Relaxed surfaces of SmIrIn2 (Cmcm)

Miller indices refer to the conventional cell with roughly a = 4.3 Å, b = 10.3 Å, c = 8.0 Å. A slab's termination, or an adsorbate's site, needn't be the most stable one. Unless it was free, the lattice is the bulk crystal's, which may come from another functional.

A (010) slab (12 In, 6 Ir and 6 Sm atoms), relaxed in r2SCAN+rVV10:
24
Lattice="4.3532 0 0 0 7.8935 0 0 0 29.3952" pbc="T T F"
Sm 0 5.92 7.941
In 2.177 0.466 8.409
In 2.177 3.48 8.409
Ir 0 1.973 9.287
Ir 2.177 5.92 9.824
In 0 4.335 10.69
In 0 7.505 10.69
Sm 2.177 1.973 11.416
Sm 2.177 5.92 12.845
In 0 0.393 13.62
In 0 3.553 13.62
Ir 2.177 1.973 14.357
Ir 0 5.92 15.038
In 2.177 4.34 15.776
In 2.177 7.5 15.776
Sm 0 1.973 16.55
Sm 0 5.92 17.98
In 2.177 0.389 18.705
In 2.177 3.558 18.705
Ir 0 1.973 19.572
Ir 2.177 5.92 20.108
In 0 4.413 20.986
In 0 7.427 20.986
Sm 2.177 1.973 21.454

A (112) slab (16 In, 8 Ir and 8 Sm atoms), relaxed in r2SCAN+rVV10:
32
Lattice="5.5703 0 0 -2.1683 11.2487 0 0 0 25.2819" pbc="T T F"
In 3.067 1.217 7.675
In -0.551 7.451 8.034
Sm -0.595 4.073 8.235
In 2.282 6.043 8.302
Ir -0.3 10.108 8.284
Sm 2.381 9.467 8.523
Ir 2.075 3.39 9.012
In 0.433 1.073 9.173
Ir 3.407 7.543 10.487
In -0.562 9.764 10.851
In 3.388 4.813 11.004
Sm 3.172 1.485 11.055
Sm 0.676 6.655 11.202
In 0.5 3.363 11.318
Ir 0.316 0.662 11.989
In 2.184 9.567 12.022
Ir 1.852 4.706 13.293
In 3.386 7.05 13.26
In 1.668 2.005 13.964
Sm -0.676 9.962 14.08
Sm 4.567 3.883 14.227
In 4.351 0.556 14.278
In 0.562 6.853 14.431
Ir 2.163 9.074 14.795
In 1.735 4.296 16.109
Ir 0.093 1.979 16.27
Sm 3.189 7.15 16.759
Sm 2.763 1.295 17.047
Ir 0.3 6.509 16.998
In 3.288 10.574 16.98
In 0.551 9.166 17.248
In 4.672 4.152 17.607
